Relaxed structures from a DFT study of an O vacancy in a stack of monoclinic HfO2(010) between Mo(110) electrodes with 5.6 more O per nm²

They can include metastable forms and reference structures, such as a clean host or a free molecule. Learned potentials proposed many of the starting structures, and made any amorphous part.

A periodic cell (Hf56Mo75O123, net moment 1 μB), relaxed in r2SCAN:
254
Lattice="10.59 0 0 -1.6816 10.0883 0 -0.1836 -0.7258 30.254" pbc="T T T"
Mo 4.972 2.474 0.046
Mo 7.866 5.635 0.009
Mo 7.556 0.483 0.105
Mo 7.627 3.076 0.086
Mo -0.221 3.819 0.12
Mo -0.065 6.444 0.078
Mo 8.117 8.335 0.063
Mo 0.194 9.105 0.111
Mo 6.17 1.376 2.143
Mo 3.745 3.427 2.139
Mo 3.989 6.113 2.122
Mo 4.22 8.777 2.117
Mo 6.981 9.481 2.148
Mo 0.768 0.031 2.162
Mo 3.475 0.71 2.164
Mo 8.954 2.081 2.24
Mo 1.02 2.702 2.168
Mo 6.441 4.096 2.239
Mo 9.129 4.762 2.244
Mo 1.29 5.435 2.215
Mo 6.658 6.771 2.208
Mo -1.183 7.407 2.221
Mo 1.524 8.092 2.206
Mo 7.412 0.393 4.381
Mo 10.114 1.057 4.391
Mo 2.25 1.734 4.383
Mo 4.947 2.401 4.373
Mo 7.658 3.083 4.381
Mo -0.197 3.758 4.432
Mo 2.518 4.441 4.379
Mo 5.192 5.094 4.402
Mo 7.923 5.765 4.429
Mo 0.049 6.434 4.434
Mo 2.77 7.121 4.405
Mo 5.474 7.782 4.386
Mo 8.192 8.461 4.423
Mo 0.304 9.12 4.415
Mo 3.025 9.795 4.365
Mo 6.199 1.372 6.515
Mo 1.067 2.753 6.544
Mo 0.77 0.015 6.642
Mo 3.494 0.725 6.599
Mo 8.915 2.046 6.595
Mo 3.734 3.428 6.641
Mo 6.409 4.08 6.565
Mo 9.168 4.75 6.614
Mo 6.682 6.767 6.621
Mo 1.529 8.131 6.625
Mo 4.251 8.8 6.608
Mo 6.957 9.435 6.616
Mo 1.275 5.458 6.68
Mo 3.97 6.114 6.661
Mo -1.198 7.405 6.682
Mo 10.194 1.258 8.655
Mo 5.043 2.356 8.716
Mo 7.6 2.934 8.679
Mo 7.881 5.625 8.736
Mo 0.22 9.158 8.74
Mo 3.071 9.823 8.656
Mo 7.402 0.389 8.833
Mo 2.266 1.693 8.772
Mo -0.176 3.863 8.847
Mo 2.445 4.277 8.835
Mo 5.289 5.104 8.849
Mo 5.443 7.763 8.838
Mo 0.088 6.494 8.876
Mo 2.719 7.222 8.878
Mo 8.012 8.424 8.928
O 9.28 0.089 9.977
O 3.567 5.42 10.116
O 9.454 5.397 10.192
O -1.07 8.138 10.429
O -0.209 2.447 10.522
O 2.454 2.857 10.543
O 4.044 7.927 10.54
O 2.17 0.23 10.618
O 6.583 5.294 10.612
O 1.35 7.149 10.65
O 6.78 7.872 10.579
O 5.048 2.793 10.698
O 7.791 2.969 10.688
O 7.002 0.388 10.955
Hf 3.721 1.434 11.485
Hf 8.789 1.429 11.526
Hf 8.122 6.498 11.488
Hf 2.893 6.457 11.734
Hf 1.034 3.381 11.861
Hf 0.282 8.681 11.908
Hf 6.367 3.676 11.967
Hf 5.463 8.743 11.964
O 2.09 9.703 12.501
O 8.876 -0.275 12.697
O 2.447 4.726 12.713
O 8.064 4.825 12.74
O 2.27 2.177 13.028
O -1.153 7.339 12.982
O 4.893 2.304 13.124
O -0.393 2.419 13.063
O 6.771 7.325 13.109
O 4.111 7.388 13.088
O 7.544 2.311 13.162
O 1.481 7.357 13.197
O 5.268 4.849 13.302
O 1.015 -0.303 13.402
O 6.301 -0.303 13.575
Hf 3.666 3.701 14.106
Hf 8.152 8.732 14.075
Hf 8.917 3.691 14.172
Hf 2.876 8.783 14.167
Hf 0.977 1.391 14.574
Hf 6.257 1.443 14.593
Hf 5.469 6.485 14.559
Hf 0.158 6.581 14.613
O 4.494 0.411 15.243
O 9.842 0.377 15.216
O 3.73 5.42 15.236
O 9.088 5.434 15.223
O 2.394 2.812 15.564
O 7.699 2.83 15.639
O 6.895 7.875 15.612
O -0.243 2.827 15.681
O 5.031 2.863 15.709
O -1.049 7.887 15.681
O 1.585 7.894 15.666
O 4.24 7.857 15.7
O 1.094 5.406 15.972
O 6.404 5.397 15.999
O 1.876 0.392 16.087
O 7.173 0.407 16.117
Hf 8.935 1.424 16.73
Hf 3.62 1.464 16.742
Hf 2.816 6.474 16.72
Hf 8.104 6.481 16.714
Hf 1.043 3.696 17.141
Hf 6.342 3.694 17.17
Hf 0.226 8.748 17.192
Hf 5.52 8.737 17.162
O 3.641 -0.287 17.837
O 8.954 -0.311 17.815
O 2.789 4.737 17.806
O 8.088 4.748 17.811
O -0.374 2.303 18.197
O 4.918 2.302 18.213
O 4.085 7.348 18.205
O -1.206 7.355 18.188
O 2.261 2.317 18.266
O 7.568 2.308 18.277
O 1.443 7.341 18.283
O 6.739 7.335 18.265
O 0.144 4.753 18.622
O 5.434 4.756 18.641
O 1.004 -0.303 18.683
O 6.302 -0.318 18.679
Hf 3.7 3.705 19.32
Hf 8.996 3.698 19.307
Hf 2.868 8.736 19.321
Hf 8.163 8.734 19.321
Hf 0.99 1.437 19.757
Hf 6.293 1.43 19.757
Hf 0.159 6.472 19.757
Hf 5.444 6.489 19.75
O 4.552 0.38 20.423
O 9.841 0.389 20.408
O 3.702 5.438 20.406
O 8.999 5.439 20.394
O 2.426 2.817 20.789
O 7.717 2.827 20.776
O 1.582 7.874 20.792
O 6.872 7.879 20.779
O -0.227 2.834 20.856
O 5.067 2.828 20.86
O -1.064 7.867 20.866
O 4.226 7.864 20.89
O 1.067 5.42 21.235
O 6.352 5.435 21.229
O 1.899 0.39 21.259
O 7.199 0.387 21.252
Hf 3.642 1.427 21.911
Hf 8.939 1.444 21.906
Hf 2.797 6.487 21.925
Hf 8.088 6.49 21.9
Hf 1.066 3.671 22.34
Hf 6.352 3.697 22.325
Hf 0.226 8.731 22.345
Hf 5.504 8.738 22.356
O 3.638 -0.296 23.041
O 8.935 -0.29 23.019
O 2.803 4.738 22.996
O 8.095 4.748 22.966
O -0.352 2.284 23.37
O 4.924 2.296 23.369
O 7.574 2.305 23.417
O 1.432 7.34 23.429
O 6.722 7.343 23.432
O -1.213 7.36 23.38
O 4.069 7.356 23.427
O 2.286 2.295 23.478
O 6.261 -0.294 23.823
O 0.158 4.741 23.801
O 5.442 4.738 23.822
O 1.029 -0.303 23.858
Hf 3.701 3.687 24.487
Hf 9.004 3.705 24.457
Hf 2.872 8.771 24.539
Hf 8.186 8.76 24.477
Hf 6.273 1.457 24.914
Hf 0.167 6.448 24.912
Hf 5.458 6.458 24.941
Hf 1.035 1.404 24.996
O 3.733 5.372 25.63
O 9.012 5.434 25.57
O 9.955 0.326 25.689
O 4.61 0.371 25.73
O 7.682 2.881 25.886
O 1.599 7.811 25.918
O 6.933 7.874 25.909
O -0.264 2.82 25.975
O 5.078 2.833 26.008
O 2.38 2.884 25.995
O -1.019 7.863 26.081
O 4.255 7.784 26.178
O 7.298 0.342 26.259
O 1.036 5.412 26.427
O 6.403 5.478 26.411
O 2.087 0.37 26.475
Hf 8.879 1.525 27.037
Hf 2.785 6.371 27.127
Hf 8.164 6.51 27.128
Hf 3.685 1.671 27.159
Hf 0.301 8.658 27.439
Hf 5.688 8.766 27.377
Hf 6.418 3.748 27.519
Hf 0.879 3.618 27.58
O 8.08 4.835 28.224
O 7.385 2.185 28.315
O 8.709 -0.089 28.384
O 1.969 7.801 28.443
O -0.463 2.256 28.476
O 2.167 2.344 28.515
O 4.723 3.057 28.501
O 2.137 4.948 28.537
O 6.803 7.384 28.482
O -0.886 7.209 28.636
O 3.951 0.471 28.828
O 4.215 6.062 28.823
O 1.093 -0.272 28.932
O 4.496 8.786 29.029
Mo 9.918 0.364 30.082
Mo 2.104 1.012 30.217
Mo 2.181 3.661 30.239
Mo 5.009 4.451 30.17
Mo 2.492 6.337 30.172
Mo 5.393 7.06 30.174
Mo 2.661 8.99 30.187

A periodic cell (Hf56Mo75O123), relaxed in r2SCAN:
254
Lattice="10.59 0 0 -1.6816 10.0883 0 -0.1836 -0.7258 30.254" pbc="T T T"
Mo 4.977 2.463 0.042
Mo 7.875 5.623 0.006
Mo 7.562 0.472 0.101
Mo 7.635 3.067 0.081
Mo -0.217 3.813 0.112
Mo -0.058 6.433 0.065
Mo 8.125 8.328 0.059
Mo 0.199 9.093 0.103
Mo 6.182 1.364 2.133
Mo 3.758 3.415 2.134
Mo 4.001 6.101 2.117
Mo 4.232 8.765 2.11
Mo 6.99 9.467 2.142
Mo 0.776 0.02 2.153
Mo 3.487 0.699 2.158
Mo 8.965 2.069 2.235
Mo 1.03 2.689 2.158
Mo 6.452 4.083 2.234
Mo 9.141 4.749 2.239
Mo 1.302 5.42 2.206
Mo 6.668 6.757 2.197
Mo -1.174 7.394 2.215
Mo 1.532 8.079 2.195
Mo 7.428 0.375 4.377
Mo 10.128 1.042 4.383
Mo 2.265 1.718 4.374
Mo 4.962 2.387 4.369
Mo 7.673 3.066 4.376
Mo -0.183 3.744 4.424
Mo 2.531 4.421 4.369
Mo 5.211 5.079 4.397
Mo 7.937 5.746 4.421
Mo 0.061 6.416 4.425
Mo 2.786 7.1 4.395
Mo 5.49 7.767 4.378
Mo 8.204 8.443 4.411
Mo 0.32 9.105 4.398
Mo 3.042 9.778 4.351
Mo 6.213 1.357 6.506
Mo 1.082 2.734 6.541
Mo 0.784 -0.006 6.61
Mo 3.515 0.708 6.589
Mo 8.937 2.028 6.588
Mo 3.757 3.409 6.637
Mo 6.431 4.068 6.568
Mo 9.176 4.727 6.614
Mo 3.984 6.088 6.644
Mo 6.705 6.756 6.619
Mo 1.565 8.118 6.594
Mo 4.27 8.78 6.597
Mo 6.975 9.418 6.61
Mo 1.29 5.436 6.668
Mo -1.187 7.383 6.659
Mo 10.219 1.213 8.644
Mo 2.29 1.66 8.737
Mo 5.071 2.323 8.702
Mo 7.632 2.926 8.672
Mo 0.274 9.126 8.657
Mo 3.125 9.806 8.676
Mo 7.412 0.388 8.804
Mo 2.455 4.262 8.849
Mo 7.922 5.629 8.755
Mo 0.096 6.476 8.802
Mo 2.741 7.188 8.847
Mo 5.453 7.72 8.817
Mo -0.143 3.821 8.857
Mo 5.318 5.112 8.851
Mo 8.077 8.383 8.973
O 9.241 0.066 9.951
O 3.574 5.407 10.155
O 9.482 5.418 10.201
O -0.187 2.331 10.538
O 2.553 2.782 10.519
O 3.977 7.984 10.508
O 2.206 0.163 10.597
O 6.606 5.295 10.623
O 1.287 7.212 10.644
O 6.713 7.866 10.556
O 5.102 2.769 10.69
O 7.822 2.997 10.696
O -1.309 8.165 10.739
O 6.978 0.4 10.953
Hf 3.794 1.369 11.456
Hf 8.75 1.409 11.489
Hf 8.111 6.535 11.508
Hf 1.114 3.334 11.733
Hf 2.826 6.478 11.704
Hf 0.24 8.687 11.922
Hf 5.43 8.738 11.936
Hf 6.382 3.687 11.957
O 2.097 9.694 12.525
O 8.85 -0.255 12.7
O 2.276 4.762 12.745
O 8.082 4.829 12.787
O 2.299 2.158 12.997
O 4.898 2.302 13.121
O -0.331 2.665 13.119
O -1.152 7.291 13.114
O 6.749 7.347 13.098
O 4.083 7.378 13.057
O 7.545 2.3 13.171
O 1.456 7.369 13.232
O 5.216 4.855 13.261
O 0.985 -0.279 13.418
O 6.293 -0.312 13.578
Hf 3.639 3.698 14.074
Hf 8.126 8.757 14.073
Hf 8.84 3.664 14.235
Hf 2.874 8.782 14.168
Hf 5.453 6.478 14.536
Hf 0.965 1.431 14.562
Hf 6.232 1.431 14.592
Hf 0.153 6.711 14.695
O 9.816 0.419 15.196
O 3.727 5.413 15.228
O 9.163 5.428 15.226
O 4.484 0.409 15.254
O 2.366 2.832 15.543
O 6.892 7.869 15.608
O -0.281 2.841 15.717
O 7.652 2.808 15.655
O 4.998 2.874 15.697
O 4.239 7.843 15.69
O -1.067 7.943 15.737
O 1.578 7.937 15.7
O 1.106 5.418 15.948
O 6.429 5.379 15.951
O 1.853 0.422 16.092
O 7.163 0.396 16.121
Hf 3.6 1.482 16.735
Hf 2.816 6.47 16.718
Hf 8.096 6.481 16.72
Hf 8.922 1.415 16.753
Hf 1.025 3.712 17.144
Hf 6.315 3.696 17.169
Hf 5.512 8.731 17.16
Hf 0.22 8.793 17.234
O 8.954 -0.321 17.812
O 2.776 4.748 17.808
O 8.07 4.748 17.804
O 3.63 -0.257 17.853
O -0.391 2.306 18.216
O 4.903 2.312 18.207
O -1.214 7.362 18.202
O 4.079 7.353 18.2
O 2.242 2.335 18.261
O 7.548 2.315 18.274
O 6.737 7.324 18.255
O 1.437 7.357 18.288
O 0.126 4.769 18.612
O 5.416 4.771 18.625
O 0.99 -0.286 18.705
O 6.301 -0.318 18.678
Hf 3.689 3.71 19.324
Hf 8.981 3.704 19.312
Hf 2.865 8.74 19.326
Hf 8.155 8.735 19.335
Hf 6.284 1.43 19.761
Hf 0.978 1.457 19.771
Hf 0.152 6.481 19.762
Hf 5.437 6.492 19.754
O 4.548 0.384 20.425
O 9.831 0.396 20.413
O 3.697 5.443 20.405
O 8.992 5.445 20.393
O 2.418 2.822 20.787
O 7.708 2.828 20.773
O 1.576 7.88 20.793
O 6.863 7.88 20.775
O -0.238 2.846 20.862
O 5.058 2.834 20.853
O -1.071 7.873 20.869
O 4.22 7.868 20.885
O 1.063 5.423 21.231
O 6.348 5.434 21.222
O 1.891 0.397 21.262
O 7.192 0.39 21.252
Hf 3.635 1.429 21.915
Hf 8.93 1.448 21.915
Hf 2.791 6.491 21.929
Hf 8.083 6.491 21.906
Hf 1.061 3.677 22.347
Hf 6.345 3.699 22.325
Hf 0.222 8.737 22.351
Hf 5.498 8.741 22.36
O 3.634 -0.293 23.04
O 8.93 -0.289 23.019
O 2.799 4.74 22.994
O 8.091 4.748 22.962
O -0.356 2.287 23.372
O 4.922 2.297 23.363
O 7.569 2.308 23.413
O 1.429 7.342 23.426
O 6.719 7.344 23.427
O -1.215 7.362 23.378
O 4.067 7.359 23.421
O 2.282 2.298 23.473
O 6.257 -0.291 23.818
O 0.155 4.745 23.801
O 5.441 4.74 23.816
O 1.026 -0.299 23.857
Hf 3.699 3.686 24.488
Hf 9.002 3.707 24.461
Hf 2.872 8.771 24.542
Hf 8.186 8.761 24.48
Hf 6.272 1.457 24.916
Hf 0.168 6.45 24.917
Hf 5.458 6.457 24.942
Hf 1.036 1.407 25.001
O 3.733 5.374 25.623
O 9.01 5.437 25.564
O 9.957 0.327 25.686
O 4.612 0.37 25.727
O 7.682 2.879 25.882
O 1.6 7.809 25.914
O 6.933 7.872 25.904
O -0.266 2.823 25.978
O 5.078 2.834 26.002
O 2.383 2.882 25.987
O -1.018 7.865 26.076
O 7.301 0.338 26.249
O 4.254 7.786 26.17
O 1.035 5.412 26.428
O 6.402 5.476 26.407
O 2.088 0.367 26.469
Hf 8.88 1.521 27.035
Hf 2.788 6.367 27.129
Hf 8.166 6.509 27.129
Hf 3.685 1.672 27.159
Hf 0.304 8.657 27.439
Hf 5.689 8.764 27.375
Hf 6.42 3.746 27.52
Hf 0.873 3.619 27.593
O 8.085 4.829 28.215
O 7.385 2.178 28.307
O 8.712 -0.095 28.374
O 1.973 7.795 28.437
O -0.457 2.234 28.478
O 2.169 2.337 28.508
O 4.726 3.049 28.494
O 2.146 4.939 28.532
O 6.806 7.38 28.476
O -0.881 7.201 28.626
O 3.953 0.461 28.818
O 4.222 6.056 28.812
O 1.096 -0.278 28.927
O 4.499 8.781 29.023
Mo 9.923 0.359 30.075
Mo 2.114 1.001 30.212
Mo 2.193 3.651 30.237
Mo 5.014 4.441 30.163
Mo 2.5 6.327 30.168
Mo 5.403 7.049 30.167
Mo 2.668 8.982 30.181

A periodic cell (Hf56Mo75O123, net moment 1 μB), relaxed in r2SCAN:
254
Lattice="10.59 0 0 -1.6816 10.0883 0 -0.1836 -0.7258 30.254" pbc="T T T"
Mo 4.971 2.476 0.048
Mo 7.862 5.635 0.009
Mo 7.556 0.484 0.104
Mo 7.627 3.079 0.087
Mo -0.219 3.827 0.121
Mo -0.067 6.448 0.071
Mo 8.114 8.341 0.066
Mo 0.189 9.106 0.112
Mo 6.17 1.377 2.144
Mo 3.745 3.429 2.138
Mo 3.989 6.114 2.123
Mo 4.22 8.779 2.116
Mo 6.981 9.484 2.15
Mo 0.767 0.035 2.161
Mo 3.475 0.712 2.165
Mo 8.954 2.084 2.238
Mo 1.019 2.706 2.17
Mo 6.441 4.098 2.24
Mo 9.13 4.767 2.244
Mo 1.291 5.438 2.216
Mo 6.658 6.774 2.209
Mo -1.184 7.41 2.222
Mo 1.522 8.093 2.205
Mo 7.411 0.397 4.381
Mo 10.112 1.061 4.392
Mo 2.25 1.74 4.381
Mo 4.946 2.406 4.372
Mo 7.659 3.088 4.382
Mo -0.198 3.761 4.43
Mo 2.516 4.447 4.382
Mo 5.192 5.097 4.402
Mo 7.924 5.769 4.431
Mo 0.049 6.437 4.435
Mo 2.771 7.127 4.403
Mo 5.474 7.786 4.388
Mo 8.192 8.464 4.423
Mo 0.303 9.124 4.415
Mo 3.024 9.799 4.365
Mo 6.201 1.375 6.514
Mo 1.066 2.758 6.543
Mo 0.769 0.021 6.641
Mo 3.496 0.732 6.593
Mo 8.915 2.051 6.596
Mo 3.735 3.433 6.64
Mo 6.41 4.082 6.565
Mo 9.171 4.757 6.62
Mo 6.68 6.769 6.62
Mo 1.526 8.131 6.629
Mo 4.251 8.803 6.609
Mo 6.957 9.437 6.618
Mo 1.275 5.459 6.677
Mo 3.969 6.119 6.664
Mo -1.198 7.411 6.685
Mo 3.064 9.83 8.648
Mo 10.195 1.264 8.656
Mo 5.041 2.361 8.716
Mo 7.598 2.935 8.682
Mo 7.876 5.622 8.736
Mo 0.229 9.173 8.737
Mo 7.403 0.387 8.834
Mo 2.262 1.705 8.768
Mo 2.441 4.286 8.832
Mo 5.287 5.103 8.847
Mo 5.446 7.767 8.841
Mo -0.178 3.876 8.852
Mo 0.08 6.513 8.909
Mo 2.711 7.231 8.886
Mo 8.004 8.426 8.919
O 9.299 0.085 9.982
O 3.571 5.413 10.117
O 9.448 5.39 10.205
O -1.003 8.121 10.346
O -0.214 2.452 10.523
O 2.45 2.858 10.546
O 4.06 7.91 10.549
O 2.16 0.233 10.629
O 6.57 5.283 10.621
O 6.8 7.866 10.589
O 5.044 2.78 10.701
O 7.786 2.963 10.693
O 1.366 7.133 10.664
O 7.009 0.379 10.954
Hf 3.713 1.429 11.486
Hf 8.79 1.423 11.524
Hf 8.108 6.467 11.497
Hf 2.909 6.442 11.741
Hf 1.033 3.379 11.863
Hf 0.294 8.674 11.898
Hf 6.36 3.659 11.972
Hf 5.469 8.736 11.966
O 2.094 9.694 12.495
O 8.88 -0.28 12.699
O 2.443 4.719 12.722
O 8.05 4.813 12.75
O 2.271 2.171 13.03
O -1.152 7.34 12.952
O 4.892 2.296 13.127
O -0.391 2.414 13.066
O 6.772 7.316 13.116
O 4.116 7.382 13.096
O 7.545 2.299 13.165
O 1.484 7.353 13.2
O 5.262 4.842 13.304
O 1.02 -0.313 13.4
O 6.302 -0.31 13.575
Hf 3.666 3.693 14.111
Hf 8.157 8.725 14.072
Hf 8.918 3.679 14.177
Hf 2.876 8.775 14.168
Hf 0.979 1.382 14.573
Hf 6.257 1.433 14.596
Hf 5.47 6.478 14.563
Hf 0.161 6.571 14.609
O 4.493 0.404 15.242
O 9.844 0.369 15.216
O 3.732 5.412 15.241
O 9.088 5.428 15.218
O 2.394 2.804 15.567
O 7.7 2.822 15.641
O 6.897 7.868 15.614
O -0.244 2.82 15.683
O 5.031 2.855 15.712
O -1.045 7.877 15.673
O 1.586 7.886 15.667
O 4.24 7.851 15.703
O 1.094 5.398 15.971
O 6.406 5.389 16.001
O 1.877 0.384 16.088
O 7.174 0.399 16.119
Hf 8.937 1.415 16.732
Hf 3.621 1.456 16.745
Hf 2.816 6.468 16.722
Hf 8.106 6.474 16.713
Hf 1.043 3.689 17.143
Hf 6.343 3.686 17.172
Hf 0.227 8.74 17.19
Hf 5.522 8.729 17.165
O 3.642 -0.295 17.836
O 8.956 -0.318 17.816
O 2.787 4.731 17.808
O 8.091 4.741 17.811
O -0.373 2.296 18.199
O 4.918 2.296 18.215
O -1.204 7.349 18.184
O 4.086 7.341 18.207
O 2.261 2.31 18.267
O 7.569 2.301 18.278
O 1.443 7.335 18.285
O 6.741 7.327 18.266
O 0.145 4.747 18.623
O 5.435 4.75 18.642
O 1.006 -0.311 18.684
O 6.304 -0.325 18.681
Hf 3.7 3.699 19.322
Hf 8.996 3.692 19.308
Hf 2.868 8.729 19.323
Hf 8.165 8.727 19.322
Hf 0.991 1.43 19.758
Hf 6.294 1.423 19.758
Hf 0.16 6.466 19.758
Hf 5.445 6.482 19.752
O 4.552 0.374 20.424
O 9.842 0.383 20.409
O 3.702 5.433 20.407
O 8.999 5.434 20.393
O 2.426 2.811 20.789
O 7.718 2.821 20.777
O 1.583 7.869 20.793
O 6.872 7.874 20.78
O -0.226 2.827 20.858
O 5.068 2.822 20.861
O -1.063 7.861 20.866
O 4.227 7.858 20.891
O 1.067 5.415 21.237
O 6.353 5.429 21.231
O 1.899 0.384 21.261
O 7.2 0.382 21.254
Hf 3.643 1.421 21.912
Hf 8.939 1.439 21.908
Hf 2.798 6.482 21.926
Hf 8.089 6.485 21.901
Hf 1.067 3.666 22.341
Hf 6.353 3.692 22.325
Hf 0.226 8.726 22.348
Hf 5.505 8.733 22.357
O 3.639 -0.301 23.042
O 8.937 -0.295 23.02
O 2.804 4.732 22.996
O 8.097 4.742 22.966
O -0.352 2.28 23.375
O 4.925 2.29 23.37
O 7.575 2.3 23.418
O 1.433 7.335 23.43
O 6.723 7.338 23.433
O -1.212 7.356 23.381
O 4.07 7.351 23.427
O 2.286 2.29 23.477
O 6.262 -0.299 23.824
O 0.161 4.735 23.805
O 5.445 4.733 23.823
O 1.03 -0.307 23.86
Hf 3.701 3.682 24.487
Hf 9.004 3.7 24.459
Hf 2.874 8.766 24.541
Hf 8.188 8.756 24.479
Hf 6.273 1.452 24.915
Hf 0.168 6.444 24.914
Hf 5.458 6.454 24.941
Hf 1.036 1.402 24.999
O 3.733 5.368 25.629
O 9.01 5.431 25.569
O 9.956 0.323 25.69
O 4.611 0.367 25.732
O 7.683 2.876 25.887
O 1.6 7.806 25.919
O 6.933 7.871 25.91
O -0.265 2.817 25.984
O 5.079 2.829 26.009
O 2.382 2.879 25.992
O -1.018 7.859 26.082
O 4.255 7.781 26.178
O 7.299 0.338 26.259
O 1.034 5.41 26.433
O 6.402 5.476 26.414
O 2.088 0.365 26.475
Hf 8.879 1.519 27.039
Hf 2.787 6.367 27.129
Hf 8.163 6.507 27.129
Hf 3.683 1.671 27.158
Hf 0.303 8.654 27.439
Hf 5.686 8.761 27.378
Hf 6.418 3.744 27.52
Hf 0.87 3.618 27.591
O 8.082 4.832 28.224
O 7.386 2.183 28.316
O 8.706 -0.093 28.384
O 1.974 7.799 28.443
O -0.463 2.236 28.489
O 2.164 2.343 28.515
O 4.721 3.057 28.501
O 2.142 4.943 28.538
O 6.803 7.382 28.483
O -0.883 7.203 28.637
O 3.943 0.473 28.832
O 4.215 6.062 28.824
O 1.096 -0.275 28.929
O 4.494 8.788 29.03
Mo 9.919 0.372 30.077
Mo 2.113 1.005 30.212
Mo 2.183 3.659 30.239
Mo 5.011 4.453 30.169
Mo 2.485 6.338 30.171
Mo 5.392 7.062 30.175
Mo 2.66 8.991 30.188
